Relaxed crystal structures

Ta2S (P4/nmm), relaxed in r2SCAN+rVV10:
{"group": "P4/nmm", "origin": 2, "cell": {"a": 3.309, "c": 9.259}, "sites": [["Ta", "2c", 0.25, 0.25, 0.0839], ["Ta", "2c", 0.25, 0.25, 0.7314], ["S", "2c", 0.25, 0.25, 0.3733]]}

Ta9S (P4/nmm), relaxed in r2SCAN+rVV10:
{"group": "P4/nmm", "origin": 2, "cell": {"a": 3.296, "c": 32.437}, "sites": [["Ta", "2c", 0.25, 0.25, 0.0254], ["Ta", "2c", 0.25, 0.25, 0.9237], ["Ta", "2c", 0.25, 0.25, 0.127], ["Ta", "2c", 0.25, 0.25, 0.8221], ["Ta", "2c", 0.25, 0.25, 0.2282], ["Ta", "2c", 0.25, 0.25, 0.7214], ["Ta", "2c", 0.25, 0.25, 0.3301], ["Ta", "2c", 0.25, 0.25, 0.6205], ["Ta", "2c", 0.25, 0.25, 0.4321], ["S", "2c", 0.25, 0.25, 0.5372]]}

Ta9S (P4/nmm), relaxed in r2SCAN:
{"group": "P4/nmm", "origin": 2, "cell": {"a": 3.305, "c": 32.79}, "sites": [["Ta", "2c", 0.25, 0.25, 0.0252], ["Ta", "2c", 0.25, 0.25, 0.9242], ["Ta", "2c", 0.25, 0.25, 0.126], ["Ta", "2c", 0.25, 0.25, 0.8234], ["Ta", "2c", 0.25, 0.25, 0.2266], ["Ta", "2c", 0.25, 0.25, 0.7234], ["Ta", "2c", 0.25, 0.25, 0.3278], ["Ta", "2c", 0.25, 0.25, 0.6233], ["Ta", "2c", 0.25, 0.25, 0.4284], ["S", "2c", 0.25, 0.25, 0.5407]]}

Ta17S2 (I4/mmm), relaxed in r2SCAN+rVV10:
{"group": "I4/mmm", "cell": {"a": 3.297, "c": 61.549}, "sites": [["Ta", "2a", 0, 0, 0], ["Ta", "4e", 0, 0, 0.4732], ["Ta", "4e", 0, 0, 0.0535], ["Ta", "4e", 0, 0, 0.4197], ["Ta", "4e", 0, 0, 0.1068], ["Ta", "4e", 0, 0, 0.3665], ["Ta", "4e", 0, 0, 0.1606], ["Ta", "4e", 0, 0, 0.3134], ["Ta", "4e", 0, 0, 0.2143], ["S", "4e", 0, 0, 0.2695]]}

Ta5S2 (I4/mmm), relaxed in r2SCAN+rVV10:
{"group": "I4/mmm", "cell": {"a": 3.297, "c": 21.868}, "sites": [["Ta", "2a", 0, 0, 0], ["Ta", "4e", 0, 0, 0.426], ["Ta", "4e", 0, 0, 0.153], ["S", "4e", 0, 0, 0.3024]]}

Ta3S4 (P-3m1), relaxed in r2SCAN+rVV10:
{"group": "P-3m1", "cell": {"a": 3.266, "c": 12.82}, "sites": [["Ta", "1a", 0, 0, 0], ["Ta", "2c", 0, 0, 0.2588], ["S", "2d", "1/3", "2/3", 0.1305], ["S", "2d", "1/3", "2/3", 0.3812]]}

TaS2 (P63/mmc), relaxed in r2SCAN+rVV10:
{"group": "P6_3/mmc", "cell": {"a": 3.344, "c": 23.96}, "sites": [["Ta", "2a", 0, 0, 0], ["Ta", "2b", 0, 0, 0.25], ["S", "4f", "1/3", "2/3", 0.0637], ["S", "4f", "1/3", "2/3", 0.6854]]}

Ta7S12 (P-31m), relaxed in r2SCAN+rVV10:
{"group": "P-31m", "cell": {"a": 5.733, "c": 12.28}, "sites": [["Ta", "1a", 0, 0, 0], ["Ta", "2e", 0, 0, 0.2566], ["Ta", "4h", "1/3", "2/3", 0.2545], ["S", "6k", 0.3338, 0, 0.1245], ["S", "6k", 0.3349, 0, 0.3808]]}

Ta9S16 (P63mc), relaxed in r2SCAN+rVV10:
{"group": "P6_3mc", "cell": {"a": 6.683, "c": 24.065}, "sites": [["Ta", "2a", 0, 0, 0.25], ["Ta", "2a", 0, 0, 0.3805], ["Ta", "6c", 0.4949, 0.5051, 0.3782], ["Ta", "2a", 0, 0, 0.1263], ["Ta", "6c", 0.5064, 0.4936, 0.1257], ["S", "2b", "1/3", "2/3", 0.3122], ["S", "6c", 0.8337, 0.1663, 0.3132], ["S", "2b", "1/3", "2/3", 0.4437], ["S", "6c", 0.8315, 0.1685, 0.442], ["S", "2b", "1/3", "2/3", 0.6917], ["S", "6c", 0.1706, 0.8294, 0.191], ["S", "2b", "1/3", "2/3", 0.0653], ["S", "6c", 0.834, 0.166, 0.0618]]}

Ta9S16 (P-3m1), relaxed in r2SCAN+rVV10:
{"group": "P-3m1", "cell": {"a": 6.64, "c": 12.189}, "sites": [["Ta", "1a", 0, 0, 0], ["Ta", "2c", 0, 0, 0.2559], ["Ta", "6i", 0.4941, 0.5059, 0.2527], ["S", "2d", "1/3", "2/3", 0.1212], ["S", "6i", 0.8331, 0.1669, 0.1233], ["S", "2d", "1/3", "2/3", 0.3825], ["S", "6i", 0.8317, 0.1683, 0.3786]]}
